Relaxed point defects in RuB (P63/mmc)

Each is one defect in a periodic cell, named by the atoms that it adds and removes. Nearby atoms may have rearranged, and its site needn't be the most stable one. Unless it was free, the lattice is the bulk crystal's, which may come from another functional.

One interstitial H atom (B24HRu24), relaxed in r2SCAN with the lattice free:
49
Lattice="6.7732 0.0109 4.0729 -10.1709 -5.8928 0.0015 -3.3939 -5.883 -8.1492" pbc="T T T"
Ru -10.156 -9.814 -7.123
Ru -5.058 -6.882 -7.136
B -8.458 -8.844 -6.119
B -3.382 -5.913 -6.089
Ru -8.463 -10.813 -5.092
Ru -3.386 -7.858 -5.099
Ru -6.769 -7.847 -5.091
Ru -1.665 -4.926 -5.098
B -8.466 -8.841 -4.151
B -11.855 -8.842 -4.101
B -5.077 -8.838 -4.091
B -6.773 -5.903 -4.052
B -3.383 -5.895 -4.085
B 0.011 -5.905 -4.082
Ru -6.754 -9.835 -3.065
Ru -8.468 -6.855 -3.057
Ru -5.065 -6.884 -3.059
Ru -1.695 -6.876 -3.064
Ru -3.356 -3.941 -3.068
Ru -0.016 -3.944 -3.066
B -8.525 -8.808 -2.252
B -6.761 -5.888 -2.063
B -0.002 -5.904 -2.084
B -5.062 -8.829 -2.029
B -3.38 -5.891 -2.036
B -1.668 -2.952 -2.009
H 2.783 -3.565 -1.503
Ru -6.774 -7.807 -1.008
Ru -3.387 -7.843 -1.018
Ru -5.078 -4.924 -1.022
Ru -1.68 -4.92 -1.028
Ru 1.656 -4.924 -1.009
Ru 0.084 -2.013 -1.025
B -10.146 -5.921 -0.034
B -3.384 -5.887 -0.008
B -5.062 -2.963 0.006
B -1.672 -2.953 -0.016
B -6.759 -5.885 0.051
B 1.696 -2.942 0.18
Ru -5.063 -6.887 1.023
Ru -3.368 -3.94 1.018
Ru -0.009 -3.928 1.02
Ru 1.7 -0.975 1.026
B -6.756 -5.901 2.031
B -1.69 -2.953 2.046
B -3.374 -5.902 2.056
B 1.709 -2.952 2.094
Ru -1.669 -4.917 3.063
Ru 3.412 -1.969 3.052
